Relaxed structures: P63/mmc AuSn(10-10) on P63/mmc Hf(0001)

3 cells of AuSn(10-10) on 8 of Hf(0001), with [0001] along [1-100]; the film is strained by −1.3% and −2.1% in the plane and +2.2% along its normal. The learned potential PET-MAD placed the film on the substrate, for up to three pairs of terminations. DFT then relaxed up to 6 Å on each side of the interface, with the rest of the substrate held and the rest of the film rigid, and the same atoms of each slab alone.

The strained slab of P63/mmc AuSn(10-10) alone (24 Au and 24 Sn atoms), relaxed in r2SCAN+rVV10:
48
Lattice="0 5.5126 0 -12.7309 0 0 0 0 26.88" pbc="T T F"
Sn -10.93 4.733 6.59
Sn -6.687 4.735 6.589
Sn -2.442 4.732 6.588
Au -8.809 0.613 7.781
Au -4.563 0.614 7.777
Au -0.322 0.613 7.779
Au -8.808 3.341 7.783
Au -4.566 3.342 7.782
Au -0.321 3.342 7.782
Sn -10.935 1.977 8.996
Sn -6.69 1.975 8.996
Sn -2.448 1.977 8.996
Sn -8.881 4.733 10.247
Sn -4.638 4.735 10.245
Sn -0.394 4.736 10.246
Au -11.005 0.605 11.528
Au -6.762 0.605 11.527
Au -2.519 0.605 11.527
Au -6.761 3.35 11.527
Au -11.007 3.35 11.527
Au -2.518 3.351 11.527
Sn -8.888 1.978 12.836
Sn -4.644 1.978 12.836
Sn -0.401 1.978 12.836
Sn -11.01 4.734 14.028
Sn -6.766 4.734 14.028
Sn -2.522 4.734 14.028
Au -8.888 0.6 15.35
Au -4.644 0.6 15.35
Au -0.401 0.6 15.35
Au -8.888 3.356 15.35
Au -4.644 3.356 15.35
Au -0.401 3.356 15.35
Sn -11.009 1.979 16.599
Sn -6.765 1.979 16.599
Sn -2.522 1.979 16.599
Sn -8.853 4.733 17.893
Sn -4.61 4.733 17.893
Sn -0.366 4.733 17.893
Au -10.976 0.59 19.093
Au -6.732 0.59 19.093
Au -2.488 0.59 19.093
Au -10.973 3.365 19.102
Au -6.73 3.365 19.102
Au -2.486 3.365 19.102
Sn -8.852 1.976 20.324
Sn -4.608 1.976 20.324
Sn -0.365 1.976 20.324
